Relaxed structures from a DFT study of these cases:
- an O vacancy with added 2 H near the interface of amorphous Al2O3 on bixbyite In2O3(001)
- an O vacancy near the interface of amorphous Al2O3 on bixbyite In2O3(001)

They can include metastable forms and reference structures, such as a clean host or a free molecule. Learned potentials proposed many of the starting structures, and made any amorphous part.

A periodic cell (Al44H2In48O137, charge +4), relaxed in r2SCAN:
231
Lattice="10.1571 0 0 0 10.1571 0 0 0 26.5713" pbc="T T T"
O 6.481 4.046 0.069
O 1.968 4.484 0.306
O 3.866 9.456 0.342
In 2.671 7.761 0.956
In 7.854 2.69 1.105
In 0.075 4.941 1.109
In 0.207 9.821 1.064
In 5.281 0.552 1.243
In 7.611 7.735 1.151
In 2.697 2.748 1.256
In 5.346 5.424 1.266
O 9.3 1.229 2.076
O 1.196 6.428 2.134
O 6.306 9.079 2.124
O 4.202 4.014 2.225
O 3.998 6.777 2.335
O 1.71 9.156 2.405
O 3.658 1.311 2.546
O 8.718 4.113 2.484
O 6.787 6.325 2.524
O 9.071 8.648 2.47
O 6.496 1.731 2.612
O 1.358 3.615 2.69
In 7.815 0.108 3.306
In 2.65 5.228 3.301
In 0.47 7.745 3.642
In 9.957 2.65 3.667
In 5.505 7.748 3.652
In 4.911 2.656 3.755
In 2.651 0.132 3.982
In 7.776 5.205 4.053
O 1.33 1.679 4.828
O 6.425 3.662 4.837
O 9.097 6.787 4.802
O 3.994 8.702 4.766
O 6.778 9.179 4.85
O 8.725 1.246 4.867
O 3.639 4.122 4.908
O 1.721 6.328 4.882
O 6.299 6.423 5.236
O 1.243 9.083 5.212
O 4.083 1.317 5.279
O 9.192 4.006 5.263
In 0.139 0.471 6.193
In 2.662 2.683 6.196
In 7.762 2.675 6.205
In 5.198 4.884 6.214
In 0.147 5.558 6.192
In 2.662 7.751 6.194
In 7.74 7.761 6.176
In 5.215 9.942 6.178
O 6.313 1.34 7.179
O 1.242 4.026 7.225
O 4.088 6.414 7.225
O 9.171 9.101 7.169
O 1.696 1.261 7.584
O 9.087 1.708 7.646
O 6.768 4.099 7.574
O 8.714 6.343 7.555
O 6.404 8.724 7.627
O 3.638 9.176 7.563
O 3.988 3.638 7.674
O 1.339 6.786 7.651
In 7.732 0.148 8.346
In 2.664 5.211 8.4
In 0.467 2.682 8.725
In 5.542 2.679 8.72
In 4.857 7.77 8.721
In 9.941 7.759 8.695
In 2.672 0.141 9.075
In 7.731 5.24 9.058
O 6.779 1.254 9.941
O 9.082 3.67 9.865
O 6.374 6.803 9.876
O 1.309 8.716 9.886
O 8.688 9.198 9.911
O 4.004 1.743 9.959
O 1.705 4.127 10.028
O 3.617 6.306 10.006
O 1.261 1.346 10.336
O 6.281 4.041 10.332
O 9.188 6.44 10.339
O 4.075 9.111 10.36
In 7.729 2.725 11.232
In 2.648 7.728 11.25
In 7.733 7.787 11.2
In 0.075 9.993 11.18
In 5.217 0.516 11.254
In 2.642 2.675 11.306
In 0.105 4.866 11.261
In 5.191 5.56 11.28
O 9.197 1.394 12.239
O 6.288 9.142 12.319
O 1.186 6.35 12.446
O 4.069 4.074 12.459
O 6.368 1.834 12.646
O 6.835 6.328 12.576
O 9.041 8.81 12.642
O 1.615 9.121 12.6
O 8.735 4.129 12.653
O 3.647 1.258 12.798
O 1.324 3.539 12.794
O 3.942 6.841 12.787
In 7.734 0.246 13.344
In 2.582 5.148 13.543
In 5.63 7.664 13.712
In 0.339 7.776 13.728
In 4.808 2.72 13.888
In 9.882 2.724 13.862
In 2.616 10.147 14.017
In 7.942 5.361 14.132
O 8.501 1.509 14.915
O 8.918 7.076 14.9
O 6.57 3.829 15.033
O 6.989 9.131 15.033
O 4.261 9.101 15.098
O 1.437 1.105 15.303
O 5.647 1.385 15.278
O 3.034 3.441 15.325
O 6.096 6.407 15.281
O 9.519 4.247 15.372
O 2.313 6.014 15.419
O 1.505 8.593 15.421
H 3.775 8.424 15.589
Al 7.143 2.271 15.679
Al 5.668 9.944 15.887
Al 8.162 8.217 16.023
Al 6.116 5.038 16.304
Al 2.076 2.317 16.541
Al 0.809 9.936 16.541
Al 3.036 4.835 16.592
Al 1.757 7.201 16.699
Al 9.99 4.845 16.932
O 9.421 9.124 16.905
O 4.728 4.418 17.136
O 0.163 6.568 17.294
O 7.099 2.271 17.427
O 1.505 3.92 17.38
O 7.535 5.034 17.387
O 7.285 7.749 17.454
O 1.002 1.187 17.648
O 3.554 2.081 17.587
O 5.921 9.965 17.556
O 2.915 6.259 17.752
O 1.583 8.666 17.905
H 3.399 1.344 18.206
Al 4.727 3.279 18.545
O 9.437 4.102 18.498
Al 7.693 6.414 18.487
Al 9.999 8.126 18.461
Al 7.79 3.467 18.554
Al 6.698 0.946 18.703
Al 6.053 8.448 18.707
O 4.36 8.466 18.982
Al 0.858 3.81 19.234
Al 2.755 8.795 19.34
Al 0.9 0.797 19.379
O 6.325 4.018 19.448
O 5.191 1.762 19.501
Al 3.018 5.987 19.505
O 6.308 6.745 19.467
O 3.67 4.204 19.606
O 8.997 7.029 19.55
O 9.929 9.56 19.645
O 2.603 0.377 19.717
O 7.093 9.626 19.656
O 7.857 2.002 19.757
O 0.445 2.321 20.116
O 1.456 5.178 20.062
O 2.129 7.451 20.267
Al 5.901 5.472 20.666
Al 4.071 0.913 20.846
Al 8.461 9.61 20.765
Al 6.388 2.596 20.902
O 4.241 6.24 20.988
Al 8.61 6.716 21.348
Al 9.215 2.335 21.436
Al 3.688 3.985 21.422
O 3.166 2.29 21.643
O 5.406 3.974 21.731
O 7.337 5.602 21.67
Al 1.581 6.171 21.671
O 5.662 1.165 21.77
O 3.73 9.477 21.77
O 9.158 0.596 21.93
O 7.955 8.294 21.857
O 7.713 3.014 21.991
O 10.032 6.085 22.118
Al 3.964 7.688 22.113
O 2.395 4.605 22.413
O 0.086 3.348 22.471
Al 1.757 2.8 22.794
O 2.414 7.287 22.839
O 1.447 0.947 22.936
Al 6.967 4.177 23.144
Al 2.923 0.011 23.198
Al 10.117 0.095 23.407
O 5.225 7.671 23.37
Al 6.934 8.249 23.396
Al 5.763 1.137 23.525
Al 9.984 4.866 23.489
O 0.089 8.58 23.924
O 6.923 9.971 24.002
O 4.124 0.901 24.119
O 6.178 2.717 24.136
O 6.139 5.381 24.13
O 8.433 4.609 24.203
O 7.954 7.317 24.447
O 1.58 3.215 24.548
Al 1.763 7.693 24.544
O 0.888 5.859 24.566
O 2.51 9.327 24.63
O 9.46 1.073 24.766
Al 4.823 6.305 24.869
O 4.085 4.54 25.185
Al 2.324 4.892 25.232
Al 7.472 5.74 25.311
Al 7.931 0.334 25.407
O 3.141 6.778 25.446
Al 9.448 7.753 25.394
Al 0.455 2.261 25.574
Al 5.255 3.247 25.559
Al 3.228 0.453 25.749
O 6 6.702 26.265
O 0.888 8.058 26.294
O 8.62 9.13 26.312
O 4.214 2 26.424
O 1.591 1.169 26.489
O 6.918 1.18 26.496
O 9.583 3.23 26.564
O 8.793 6.318 26.557

A periodic cell (Al44H2In48O137, charge +4), relaxed in r2SCAN:
231
Lattice="10.1571 0 0 0 10.1571 0 0 0 26.5713" pbc="T T T"
O 6.483 4.044 0.066
O 1.965 4.466 0.304
O 3.868 9.442 0.335
In 2.667 7.758 0.972
In 7.855 2.687 1.113
In 0.077 4.931 1.123
In 0.207 9.824 1.08
In 5.278 0.542 1.248
In 7.621 7.731 1.167
In 2.697 2.739 1.268
In 5.352 5.418 1.28
O 9.295 1.232 2.077
O 1.196 6.426 2.134
O 6.308 9.074 2.123
O 4.201 4.004 2.223
O 4 6.77 2.337
O 1.711 9.153 2.407
O 3.657 1.302 2.546
O 8.713 4.113 2.486
O 6.79 6.323 2.528
O 9.075 8.649 2.474
O 6.491 1.727 2.607
O 1.35 3.616 2.689
In 7.811 0.109 3.319
In 2.649 5.224 3.314
In 9.953 2.652 3.683
In 0.469 7.739 3.655
In 5.502 7.747 3.665
In 4.909 2.652 3.764
In 2.648 0.13 3.996
In 7.772 5.203 4.067
O 1.326 1.678 4.828
O 6.422 3.66 4.839
O 9.089 6.788 4.806
O 3.986 8.7 4.767
O 8.72 1.25 4.87
O 3.636 4.117 4.905
O 1.713 6.327 4.885
O 6.77 9.178 4.85
O 6.293 6.421 5.238
O 1.234 9.084 5.213
O 4.077 1.315 5.279
O 9.187 4.008 5.269
In 0.133 0.472 6.207
In 2.655 2.683 6.207
In 7.755 2.678 6.221
In 5.191 4.884 6.225
In 0.137 5.562 6.21
In 2.652 7.751 6.207
In 7.732 7.763 6.189
In 5.207 9.942 6.191
O 6.305 1.343 7.183
O 1.234 4.026 7.227
O 4.077 6.415 7.222
O 9.16 9.104 7.173
O 1.688 1.262 7.583
O 9.08 1.709 7.65
O 6.758 4.103 7.58
O 8.7 6.345 7.56
O 6.393 8.726 7.629
O 3.626 9.179 7.56
O 3.981 3.64 7.671
O 1.322 6.789 7.657
In 7.721 0.152 8.364
In 2.655 5.211 8.411
In 0.458 2.686 8.737
In 5.529 2.682 8.735
In 4.844 7.771 8.73
In 9.921 7.764 8.714
In 2.665 0.146 9.081
In 7.711 5.251 9.073
O 6.761 1.263 9.947
O 9.067 3.679 9.864
O 6.36 6.81 9.88
O 1.296 8.724 9.883
O 8.676 9.205 9.922
O 3.991 1.743 9.957
O 1.695 4.122 10.032
O 3.606 6.313 9.999
O 1.248 1.349 10.331
O 6.263 4.054 10.339
O 9.159 6.452 10.35
O 4.066 9.111 10.355
In 7.712 2.737 11.237
In 2.631 7.735 11.246
In 7.696 7.807 11.226
In 0.079 10 11.197
In 5.197 0.518 11.274
In 2.629 2.66 11.326
In 0.092 4.878 11.257
In 5.176 5.575 11.301
O 9.185 1.413 12.228
O 6.275 9.151 12.33
O 1.169 6.357 12.433
O 4.058 4.066 12.464
O 8.711 4.161 12.65
O 6.774 6.38 12.607
O 9.043 8.822 12.639
O 1.635 9.135 12.609
O 6.366 1.842 12.659
O 3.623 1.252 12.789
O 1.31 3.56 12.792
O 3.908 6.814 12.765
In 7.735 0.252 13.338
In 2.573 5.163 13.528
In 0.349 7.797 13.714
In 9.866 2.754 13.843
In 5.513 7.709 13.781
In 4.785 2.696 13.882
In 7.917 5.41 14.118
In 2.755 10.016 14.073
O 8.524 1.531 14.911
O 8.954 7.077 14.906
O 6.581 3.845 15.025
O 4.339 9.069 15.019
O 7.064 9.195 15.05
O 1.528 1.071 15.3
O 5.644 1.429 15.315
O 3.046 3.446 15.335
O 6.152 6.431 15.304
O 9.533 4.267 15.371
O 2.302 5.993 15.428
O 1.46 8.586 15.421
Al 7.154 2.286 15.656
Al 5.634 9.934 15.796
Al 8.206 8.245 15.99
Al 6.117 5.039 16.285
Al 2.097 2.321 16.503
Al 0.826 9.965 16.495
Al 3.052 4.842 16.585
Al 1.835 7.247 16.66
Al 10.054 4.877 16.9
O 9.444 9.155 16.913
O 4.736 4.417 17.14
O 0.225 6.593 17.303
O 7.12 2.268 17.416
O 1.528 3.937 17.391
O 7.509 5.025 17.398
O 7.376 7.758 17.452
O 5.904 9.951 17.518
O 0.988 1.214 17.632
O 3.537 2.092 17.613
O 2.97 6.286 17.765
O 1.619 8.687 17.917
H 4.426 9.457 18.25
H 3.303 1.411 18.269
Al 10.006 8.128 18.408
Al 4.728 3.276 18.532
Al 7.799 3.484 18.525
O 9.442 4.138 18.472
Al 7.718 6.393 18.474
Al 6.719 0.966 18.665
Al 6.189 8.444 18.654
O 4.361 8.709 18.885
Al 0.848 3.815 19.208
Al 0.876 0.823 19.346
O 6.326 4.017 19.444
O 6.273 6.776 19.399
Al 2.655 8.813 19.406
O 5.199 1.746 19.486
Al 2.994 5.932 19.499
O 8.999 7.04 19.544
O 3.68 4.189 19.624
O 7.121 9.644 19.624
O 9.955 9.553 19.643
O 2.59 0.402 19.717
O 7.863 2.014 19.747
O 0.437 2.337 20.11
O 1.448 5.165 20.072
O 2.169 7.424 20.275
Al 5.901 5.482 20.634
Al 8.486 9.617 20.756
Al 4.087 0.927 20.855
Al 6.41 2.605 20.887
O 4.269 6.288 20.946
Al 8.628 6.728 21.338
Al 9.225 2.347 21.439
Al 3.705 3.954 21.432
O 7.34 5.626 21.614
O 3.176 2.275 21.657
O 5.418 3.987 21.727
Al 1.589 6.14 21.695
O 3.726 9.459 21.727
O 5.676 1.171 21.763
O 7.961 8.306 21.843
O 9.165 0.605 21.924
O 7.723 3.03 21.986
O 10.036 6.08 22.119
Al 3.975 7.673 22.134
O 2.421 4.597 22.41
O 0.098 3.349 22.482
Al 1.763 2.786 22.807
O 2.419 7.278 22.84
O 1.454 0.932 22.922
Al 6.952 4.173 23.147
Al 2.928 10.15 23.185
Al 10.12 0.092 23.408
O 5.235 7.693 23.37
Al 6.946 8.257 23.393
Al 5.774 1.135 23.524
Al 9.972 4.865 23.494
O 0.09 8.576 23.919
O 6.941 9.979 23.995
O 4.134 0.879 24.099
O 6.169 2.723 24.129
O 6.136 5.4 24.108
O 8.419 4.612 24.196
O 7.96 7.32 24.441
O 1.605 3.189 24.554
O 0.902 5.835 24.552
Al 1.764 7.683 24.556
O 2.516 9.315 24.619
O 9.467 1.075 24.762
Al 4.823 6.292 24.888
O 4.096 4.529 25.19
Al 2.333 4.877 25.237
Al 7.466 5.747 25.311
Al 7.938 0.34 25.411
O 3.142 6.764 25.443
Al 9.445 7.76 25.401
Al 0.463 2.255 25.584
Al 5.258 3.23 25.573
Al 3.229 0.441 25.746
O 6.002 6.691 26.265
O 0.893 8.045 26.284
O 8.624 9.136 26.316
O 4.208 1.983 26.414
O 1.591 1.153 26.491
O 6.909 1.189 26.483
O 9.581 3.229 26.557
O 8.793 6.321 26.552

A periodic cell (Al44H2In48O137, charge +4), relaxed in r2SCAN:
231
Lattice="10.1571 0 0 0 10.1571 0 0 0 26.5713" pbc="T T T"
O 6.484 4.039 0.063
O 1.965 4.459 0.292
O 3.87 9.439 0.325
In 2.67 7.755 0.965
In 7.856 2.682 1.107
In 0.08 4.925 1.117
In 0.209 9.821 1.074
In 5.28 0.539 1.239
In 7.623 7.728 1.16
In 2.699 2.735 1.259
In 5.355 5.414 1.276
O 9.297 1.228 2.072
O 1.198 6.422 2.127
O 6.309 9.071 2.116
O 4.201 4.001 2.216
O 4.002 6.767 2.331
O 1.713 9.15 2.4
O 3.658 1.298 2.538
O 8.714 4.11 2.48
O 6.792 6.321 2.523
O 9.076 8.646 2.468
O 6.491 1.724 2.6
O 1.351 3.612 2.68
In 7.812 0.106 3.313
In 2.649 5.221 3.308
In 0.469 7.736 3.648
In 9.953 2.651 3.677
In 5.502 7.745 3.659
In 4.909 2.648 3.757
In 2.647 0.129 3.989
In 7.773 5.201 4.061
O 1.326 1.677 4.822
O 6.421 3.659 4.833
O 9.089 6.787 4.801
O 3.985 8.697 4.761
O 6.77 9.177 4.844
O 8.719 1.249 4.865
O 3.636 4.115 4.899
O 1.713 6.325 4.879
O 6.292 6.42 5.232
O 1.233 9.082 5.206
O 4.076 1.313 5.272
O 9.186 4.006 5.263
In 0.131 0.471 6.2
In 2.654 2.682 6.201
In 7.753 2.677 6.216
In 5.189 4.883 6.219
In 0.135 5.561 6.205
In 2.65 7.75 6.201
In 7.73 7.761 6.183
In 5.205 9.941 6.185
O 6.302 1.343 7.178
O 1.233 4.026 7.222
O 4.075 6.414 7.218
O 9.157 9.103 7.168
O 1.685 1.262 7.577
O 9.078 1.708 7.645
O 6.756 4.102 7.575
O 8.698 6.344 7.556
O 6.39 8.725 7.624
O 3.623 9.179 7.554
O 3.979 3.64 7.666
O 1.32 6.789 7.652
In 7.717 0.153 8.357
In 2.652 5.211 8.407
In 0.454 2.687 8.731
In 5.526 2.683 8.73
In 4.84 7.772 8.725
In 9.917 7.763 8.71
In 2.66 0.147 9.075
In 7.707 5.252 9.069
O 6.757 1.264 9.942
O 9.062 3.679 9.859
O 6.355 6.811 9.876
O 1.29 8.727 9.877
O 8.67 9.206 9.916
O 3.986 1.744 9.951
O 1.691 4.124 10.028
O 3.601 6.313 9.996
O 1.242 1.352 10.325
O 6.26 4.057 10.335
O 9.153 6.454 10.348
O 4.061 9.113 10.348
In 7.707 2.737 11.233
In 2.626 7.738 11.24
In 7.686 7.811 11.221
In 0.069 10.006 11.191
In 5.192 0.52 11.268
In 2.624 2.66 11.322
In 0.086 4.878 11.252
In 5.173 5.578 11.299
O 9.175 1.414 12.23
O 6.265 9.153 12.326
O 1.162 6.358 12.429
O 4.057 4.067 12.461
O 8.707 4.162 12.646
O 6.767 6.386 12.608
O 9.027 8.83 12.633
O 1.625 9.138 12.599
O 6.359 1.845 12.655
O 3.618 1.251 12.782
O 1.306 3.561 12.79
O 3.903 6.82 12.763
In 7.717 0.255 13.345
In 2.571 5.167 13.516
In 0.329 7.8 13.695
In 9.86 2.753 13.841
In 5.508 7.717 13.788
In 4.78 2.692 13.879
In 7.913 5.412 14.113
In 2.752 10.011 14.063
O 8.521 1.528 14.916
O 8.94 7.085 14.903
O 6.591 3.841 15.027
O 4.322 9.065 15.029
O 7.035 9.197 15.055
O 1.532 1.067 15.296
O 5.637 1.423 15.311
O 3.058 3.44 15.327
O 6.134 6.423 15.305
O 9.546 4.271 15.362
O 2.32 5.991 15.427
O 1.439 8.579 15.399
Al 7.146 2.275 15.661
Al 5.604 9.935 15.832
Al 8.192 8.256 15.986
Al 6.134 5.032 16.287
Al 2.117 2.307 16.503
Al 0.824 9.961 16.488
Al 3.066 4.829 16.568
Al 1.806 7.243 16.626
Al 10.051 4.862 16.902
O 9.442 9.149 16.911
O 4.744 4.43 17.144
O 0.233 6.577 17.299
O 7.104 2.285 17.42
O 1.553 3.936 17.388
O 7.53 5.035 17.401
O 7.355 7.764 17.441
O 5.916 9.97 17.539
O 1.016 1.202 17.632
O 3.575 2.089 17.588
O 3 6.303 17.763
O 1.613 8.676 17.889
H 3.419 1.344 18.193
H 4.089 7.528 18.157
Al 10.015 8.126 18.41
Al 4.736 3.276 18.53
Al 7.804 3.487 18.527
O 9.46 4.1 18.461
Al 7.71 6.414 18.474
Al 6.158 8.482 18.617
Al 6.712 0.97 18.668
O 4.315 8.343 18.681
Al 0.865 3.789 19.203
Al 0.92 0.797 19.346
Al 2.71 8.792 19.332
O 6.33 4.025 19.443
O 6.29 6.788 19.415
O 5.206 1.762 19.498
Al 2.973 5.91 19.515
O 9.007 7.039 19.536
O 3.663 4.177 19.613
O 7.085 9.644 19.648
O 9.958 9.553 19.636
O 2.657 0.362 19.683
O 7.873 2.014 19.744
O 0.47 2.309 20.109
O 1.427 5.162 20.064
O 2.167 7.43 20.247
Al 5.912 5.485 20.634
Al 8.48 9.613 20.748
Al 4.103 0.937 20.853
Al 6.414 2.607 20.888
O 4.259 6.257 20.949
Al 8.627 6.725 21.331
Al 9.228 2.335 21.423
Al 3.711 3.961 21.43
O 3.179 2.276 21.646
O 7.344 5.621 21.624
O 5.423 3.983 21.724
Al 1.582 6.146 21.691
O 3.761 9.45 21.71
O 5.685 1.174 21.765
O 7.967 8.301 21.84
O 9.164 0.597 21.917
O 7.731 3.028 21.981
O 10.033 6.077 22.115
Al 3.981 7.661 22.122
O 2.416 4.598 22.399
O 0.101 3.341 22.464
Al 1.763 2.777 22.792
O 2.419 7.286 22.824
O 1.462 0.917 22.9
Al 6.962 4.169 23.143
Al 2.939 10.135 23.169
Al 10.125 0.085 23.396
O 5.239 7.678 23.362
Al 6.949 8.249 23.387
Al 5.78 1.131 23.523
Al 9.978 4.855 23.485
O 0.094 8.57 23.913
O 6.943 9.97 23.992
O 4.136 0.873 24.087
O 6.178 2.717 24.127
O 6.143 5.39 24.109
O 8.428 4.605 24.194
O 7.962 7.314 24.438
O 1.601 3.184 24.538
O 0.908 5.831 24.539
Al 1.766 7.679 24.548
O 2.522 9.309 24.607
O 9.473 1.069 24.75
Al 4.828 6.285 24.88
O 4.097 4.523 25.177
Al 2.336 4.872 25.226
Al 7.473 5.741 25.308
Al 7.944 0.335 25.404
O 3.146 6.758 25.431
Al 9.449 7.755 25.395
Al 0.465 2.251 25.575
Al 5.261 3.228 25.565
Al 3.231 0.437 25.734
O 6.005 6.687 26.261
O 0.898 8.04 26.276
O 8.63 9.132 26.31
O 4.211 1.979 26.404
O 1.594 1.149 26.481
O 6.915 1.182 26.478
O 8.797 6.317 26.548
O 9.583 3.222 26.551

A periodic cell (Al44H2In48O137, charge +4), relaxed in HSE06:
231
Lattice="10.1571 0 0 0 10.1571 0 0 0 26.5713" pbc="T T T"
O 6.434 3.988 0.126
O 1.945 4.431 0.284
O 3.855 9.443 0.347
In 2.663 7.759 0.979
In 7.846 2.67 1.121
In 0.079 4.907 1.127
In 0.203 9.829 1.093
In 5.276 0.53 1.248
In 7.636 7.726 1.177
In 2.702 2.735 1.27
In 5.359 5.408 1.292
O 9.289 1.225 2.092
O 1.189 6.411 2.135
O 6.312 9.062 2.12
O 4.185 4.01 2.235
O 3.998 6.764 2.331
O 1.7 9.148 2.41
O 3.653 1.299 2.549
O 8.712 4.104 2.489
O 6.79 6.322 2.53
O 9.075 8.65 2.483
O 6.478 1.706 2.613
O 1.348 3.607 2.687
In 7.805 0.107 3.324
In 2.64 5.217 3.316
In 9.951 2.65 3.686
In 0.466 7.73 3.654
In 5.5 7.747 3.661
In 4.902 2.649 3.763
In 2.644 0.129 3.996
In 7.771 5.199 4.067
O 1.323 1.675 4.831
O 6.415 3.661 4.835
O 9.086 6.782 4.807
O 3.985 8.7 4.764
O 6.764 9.174 4.848
O 8.719 1.252 4.87
O 3.633 4.113 4.909
O 1.708 6.327 4.882
O 6.291 6.419 5.232
O 1.233 9.084 5.207
O 4.072 1.314 5.275
O 9.18 4.009 5.268
In 0.128 0.472 6.202
In 2.652 2.682 6.205
In 7.748 2.679 6.217
In 5.184 4.886 6.219
In 0.131 5.562 6.208
In 2.647 7.752 6.201
In 7.727 7.763 6.183
In 5.202 9.944 6.185
O 6.301 1.345 7.177
O 1.232 4.03 7.227
O 4.069 6.416 7.219
O 9.152 9.107 7.166
O 1.679 1.267 7.58
O 9.075 1.71 7.643
O 6.748 4.105 7.574
O 8.696 6.351 7.556
O 1.314 6.789 7.649
O 6.385 8.732 7.618
O 3.62 9.179 7.554
O 3.975 3.646 7.666
In 7.713 0.158 8.353
In 2.649 5.214 8.406
In 0.448 2.691 8.729
In 5.52 2.688 8.726
In 4.838 7.776 8.717
In 9.916 7.771 8.704
In 2.658 0.152 9.072
In 7.701 5.259 9.062
O 6.747 1.275 9.931
O 9.057 3.691 9.855
O 6.352 6.817 9.87
O 1.287 8.735 9.876
O 8.67 9.212 9.907
O 3.98 1.748 9.952
O 1.683 4.127 10.028
O 3.599 6.32 9.992
O 1.238 1.355 10.32
O 6.255 4.067 10.328
O 9.147 6.462 10.335
O 4.06 9.122 10.336
In 7.696 2.745 11.22
In 0.081 4.893 11.238
In 2.632 7.75 11.231
In 7.686 7.819 11.21
In 0.065 10.014 11.182
In 5.191 0.526 11.26
In 2.614 2.662 11.32
In 5.169 5.584 11.292
O 9.161 1.427 12.211
O 6.273 9.162 12.318
O 1.16 6.366 12.421
O 4.05 4.072 12.471
O 6.354 1.847 12.639
O 8.696 4.191 12.629
O 6.763 6.398 12.594
O 9.034 8.846 12.616
O 1.633 9.14 12.596
O 3.908 6.827 12.746
O 3.616 1.253 12.773
O 1.299 3.569 12.786
In 7.718 0.265 13.334
In 2.566 5.179 13.498
In 0.329 7.812 13.681
In 9.827 2.791 13.811
In 5.514 7.717 13.774
In 4.774 2.682 13.873
In 7.9 5.426 14.108
In 2.769 10.002 14.052
O 8.515 1.554 14.885
O 8.94 7.094 14.874
O 6.588 3.846 15.023
O 4.354 9.075 14.996
O 7.06 9.21 15.053
O 1.594 1.009 15.328
O 5.647 1.426 15.303
O 3.064 3.403 15.343
O 6.15 6.419 15.287
O 9.529 4.277 15.353
O 2.328 5.953 15.42
O 1.452 8.537 15.391
Al 7.148 2.285 15.657
Al 5.626 9.939 15.825
Al 8.205 8.252 15.979
Al 6.134 5.035 16.283
Al 2.135 2.276 16.515
Al 0.866 9.919 16.501
Al 3.062 4.795 16.568
Al 1.803 7.207 16.616
Al 10.049 4.845 16.894
O 9.464 9.131 16.902
O 4.748 4.427 17.141
O 0.229 6.559 17.29
O 7.113 2.28 17.418
O 1.543 3.915 17.385
O 7.522 5.034 17.404
O 7.364 7.762 17.435
O 5.923 9.97 17.536
O 1.028 1.178 17.634
O 3.578 2.092 17.617
O 2.995 6.284 17.755
O 1.62 8.654 17.881
H 4.093 7.522 18.145
H 3.419 1.357 18.228
Al 10.017 8.115 18.399
Al 4.744 3.281 18.536
Al 7.798 3.487 18.526
O 9.453 4.097 18.455
Al 7.713 6.414 18.47
Al 6.167 8.482 18.611
Al 6.711 0.973 18.67
O 4.321 8.333 18.665
Al 0.858 3.786 19.197
Al 0.924 0.788 19.344
Al 2.716 8.78 19.322
O 6.329 4.026 19.443
O 6.298 6.792 19.413
O 5.21 1.763 19.506
Al 2.975 5.903 19.51
O 9.01 7.036 19.529
O 3.674 4.182 19.615
O 9.967 9.542 19.628
O 7.095 9.647 19.642
O 2.661 0.346 19.684
O 7.868 2.022 19.75
O 0.465 2.303 20.097
O 1.435 5.152 20.059
O 2.181 7.422 20.243
Al 5.913 5.485 20.634
Al 8.492 9.604 20.738
Al 4.098 0.938 20.862
Al 6.41 2.608 20.892
O 4.262 6.256 20.95
Al 8.632 6.721 21.325
Al 9.221 2.329 21.415
Al 3.712 3.962 21.426
O 3.171 2.279 21.643
O 7.351 5.615 21.614
O 5.424 3.985 21.725
Al 1.593 6.141 21.689
O 3.76 9.455 21.723
O 5.674 1.181 21.774
O 7.975 8.299 21.834
O 9.177 0.59 21.907
O 7.726 3.014 21.994
O 10.042 6.078 22.107
Al 3.983 7.662 22.123
O 0.096 3.342 22.448
O 2.416 4.593 22.396
Al 1.755 2.778 22.788
O 2.423 7.284 22.823
O 1.467 0.92 22.916
Al 6.967 4.162 23.155
Al 2.943 10.138 23.18
O 5.251 7.678 23.348
Al 10.128 0.091 23.401
Al 6.949 8.264 23.377
Al 5.775 1.138 23.529
Al 9.992 4.855 23.477
O 0.104 8.58 23.925
O 6.942 9.98 23.993
O 4.135 0.877 24.102
O 6.175 2.719 24.145
O 6.152 5.39 24.116
O 8.436 4.629 24.189
O 7.967 7.351 24.44
O 1.573 3.196 24.53
O 0.917 5.835 24.533
Al 1.774 7.674 24.551
O 2.533 9.304 24.613
O 9.468 1.071 24.752
Al 4.828 6.261 24.896
O 4.092 4.513 25.179
Al 2.331 4.87 25.227
Al 7.488 5.79 25.281
Al 7.943 0.334 25.409
O 3.15 6.746 25.437
Al 9.46 7.776 25.404
Al 0.457 2.257 25.582
Al 5.25 3.215 25.583
Al 3.222 0.434 25.747
O 6.011 6.661 26.266
O 0.909 8.041 26.284
O 8.643 9.143 26.328
O 4.197 1.968 26.419
O 1.582 1.152 26.489
O 6.915 1.163 26.495
O 8.796 6.334 26.546
O 9.567 3.213 26.566
